Relaxed structures: P63mc PbI2(0001) [4H polytype] on Pnma Sb2Se3(100)

5 cells of PbI2(0001) on 2 of Sb2Se3(100), with [1-100] along [010]; the film is strained by +1.8% and +0.9% in the plane and −1.5% along its normal. The learned potential PET-MAD placed the film on the substrate, for up to three pairs of terminations. DFT then relaxed up to 6 Å on each side of the interface, with the rest of the substrate held and the rest of the film rigid, and the same atoms of each slab alone.

The interface (40 I, 20 Pb, 32 Sb and 48 Se atoms), relaxed in r2SCAN+rVV10:
140
Lattice="-7.983 0 0 -3.9915 -11.6356 0 0 0 64" pbc="T T F"
Se -10.981 -9.415 6.61
Se -6.989 -9.415 6.61
Se -8.986 -6.355 7.428
Se -4.995 -6.355 7.428
Sb -8.989 -11.11 7.483
Sb -4.997 -11.11 7.483
Se -6.986 -1.552 8.607
Se -2.994 -1.552 8.607
Sb -6.991 -7.593 8.672
Sb -3 -7.593 8.672
Sb -8.986 -3.757 9.589
Sb -4.995 -3.757 9.589
Se -8.983 -10.143 9.861
Se -4.991 -10.143 9.861
Se -6.989 -5.22 10.692
Se -2.998 -5.22 10.692
Sb -6.99 -0.424 10.935
Sb -2.999 -0.424 10.935
Se -4.989 -2.251 11.76
Se -0.998 -2.251 11.76
Se -6.985 -8.068 12.715
Se -2.994 -8.068 12.715
Sb -8.981 -6.258 13.494
Sb -4.989 -6.258 13.494
Se -8.981 -11.002 13.706
Se -4.989 -11.002 13.706
Se -6.985 -4.331 14.595
Se -2.994 -4.331 14.595
Sb -10.977 -9.64 14.876
Sb -6.985 -9.64 14.876
Sb -4.989 -1.996 15.595
Sb -0.998 -1.996 15.595
Se -8.981 -7.304 15.876
Se -4.989 -7.304 15.876
Se -6.985 -0.633 16.765
Se -2.994 -0.633 16.765
Sb -6.985 -5.378 16.977
Sb -2.994 -5.378 16.977
Se -8.981 -3.567 17.757
Se -4.989 -3.567 17.757
Se -10.977 -9.385 18.711
Se -6.985 -9.385 18.711
Sb -8.981 -11.196 19.49
Sb -4.989 -11.196 19.49
Se -8.981 -6.451 19.702
Se -4.989 -6.451 19.702
Se -6.985 -1.487 20.592
Se -2.994 -1.487 20.592
Sb -6.985 -7.814 20.872
Sb -2.994 -7.814 20.872
Sb -8.981 -3.822 21.592
Sb -4.989 -3.822 21.592
Se -8.981 -10.149 21.872
Se -4.989 -10.149 21.872
Se -6.985 -5.184 22.762
Se -2.994 -5.184 22.762
Sb -6.985 -0.44 22.974
Sb -2.994 -0.44 22.974
Se -4.989 -2.251 23.753
Se -0.998 -2.251 23.753
Se -6.971 -8.087 24.685
Se -2.981 -8.088 24.685
Sb -8.963 -6.249 25.495
Sb -4.972 -6.243 25.495
Se -8.965 -11.029 25.742
Se -4.977 -11.029 25.743
Se -6.971 -4.347 26.587
Se -2.98 -4.344 26.564
Sb -10.962 -9.589 26.855
Sb -6.972 -9.587 26.857
Sb -4.969 -1.804 27.696
Sb -0.994 -1.801 27.694
Se -8.967 -7.349 27.843
Se -4.974 -7.347 27.84
Sb -2.981 -5.316 28.945
Se -6.973 -0.573 28.941
Sb -6.973 -5.309 28.971
Se -2.981 -0.554 28.963
Se -8.971 -3.584 29.773
Se -4.972 -3.584 29.774
I -10.956 -11.534 32.745
I -6.931 -9.158 32.672
I -2.989 -6.797 32.685
I -2.989 -2.17 32.816
I -6.976 -4.56 32.865
Pb -9.624 -9.173 34.516
Pb -5.633 -11.484 34.583
Pb -5.641 -6.882 34.62
Pb -1.687 -4.508 34.633
Pb -5.639 -2.175 34.64
I -8.327 -11.443 36.421
I -4.253 -9.188 36.434
I -8.321 -6.882 36.423
I -4.355 -4.538 36.469
I -8.355 -2.172 36.45
I -11.001 -11.503 39.721
I -7.009 -9.175 39.721
I -3.018 -6.848 39.721
I -7.009 -4.521 39.721
I -3.018 -2.194 39.721
Pb -8.332 -11.502 41.566
Pb -4.34 -9.175 41.566
Pb -8.332 -6.848 41.566
Pb -4.34 -4.521 41.566
Pb -8.332 -2.193 41.566
I -5.666 -11.502 43.414
I -9.658 -9.175 43.414
I -5.666 -6.848 43.414
I -1.675 -4.521 43.414
I -5.666 -2.194 43.414
I -10.984 -11.512 46.683
I -6.992 -9.184 46.683
I -3.001 -6.857 46.683
I -6.992 -4.53 46.683
I -3.001 -2.203 46.683
Pb -5.672 -11.51 48.527
Pb -9.663 -9.183 48.527
Pb -5.672 -6.856 48.527
Pb -1.68 -4.529 48.527
Pb -5.672 -2.202 48.527
I -8.337 -11.511 50.373
I -4.346 -9.184 50.373
I -8.337 -6.857 50.373
I -4.346 -4.53 50.373
I -8.337 -2.202 50.373
I -11.029 -11.511 53.678
I -7.038 -9.183 53.678
I -3.046 -6.856 53.678
I -7.037 -4.529 53.678
I -3.046 -2.202 53.678
Pb -8.356 -11.511 55.521
Pb -4.365 -9.184 55.521
Pb -8.356 -6.857 55.521
Pb -4.365 -4.529 55.521
Pb -8.356 -2.202 55.521
I -5.687 -11.512 57.371
I -9.679 -9.185 57.371
I -5.687 -6.858 57.371
I -1.696 -4.531 57.371
I -5.687 -2.204 57.371

The strained slab of P63mc PbI2(0001) [4H polytype] alone (40 I and 20 Pb atoms), relaxed in r2SCAN+rVV10:
60
Lattice="-7.983 0 0 -3.9915 -11.6356 0 0 0 38.4" pbc="T T F"
I -10.958 -11.517 6.883
I -6.967 -9.189 6.883
I -2.974 -6.861 6.886
I -6.968 -4.535 6.883
I -2.977 -2.208 6.883
Pb -5.644 -11.517 8.733
Pb -9.635 -9.189 8.733
Pb -5.644 -6.861 8.733
Pb -1.654 -4.532 8.734
Pb -5.646 -2.208 8.734
I -8.317 -11.516 10.576
I -4.325 -9.189 10.578
I -8.318 -6.859 10.575
I -4.327 -4.534 10.576
I -8.318 -2.208 10.578
I -11.005 -11.516 13.868
I -7.013 -9.189 13.868
I -3.022 -6.861 13.868
I -7.013 -4.534 13.868
I -3.022 -2.207 13.868
Pb -8.335 -11.515 15.713
Pb -4.344 -9.188 15.713
Pb -8.335 -6.861 15.713
Pb -4.344 -4.534 15.713
Pb -8.335 -2.207 15.713
I -5.67 -11.515 17.56
I -9.662 -9.188 17.56
I -5.67 -6.861 17.56
I -1.679 -4.534 17.56
I -5.67 -2.207 17.56
I -10.988 -11.525 20.83
I -6.997 -9.197 20.83
I -3.005 -6.87 20.83
I -6.996 -4.543 20.83
I -3.005 -2.216 20.83
Pb -5.676 -11.523 22.674
Pb -9.667 -9.196 22.674
Pb -5.676 -6.869 22.674
Pb -1.684 -4.542 22.674
Pb -5.676 -2.215 22.674
I -8.341 -11.524 24.519
I -4.35 -9.197 24.519
I -8.341 -6.87 24.519
I -4.35 -4.543 24.519
I -8.341 -2.216 24.519
I -11.033 -11.524 27.825
I -7.042 -9.197 27.825
I -3.05 -6.869 27.825
I -7.042 -4.542 27.825
I -3.05 -2.215 27.825
Pb -8.36 -11.524 29.668
Pb -4.369 -9.197 29.668
Pb -8.36 -6.87 29.668
Pb -4.369 -4.543 29.668
Pb -8.36 -2.215 29.668
I -5.691 -11.525 31.517
I -9.683 -9.198 31.517
I -5.691 -6.871 31.517
I -1.7 -4.544 31.517
I -5.691 -2.217 31.517
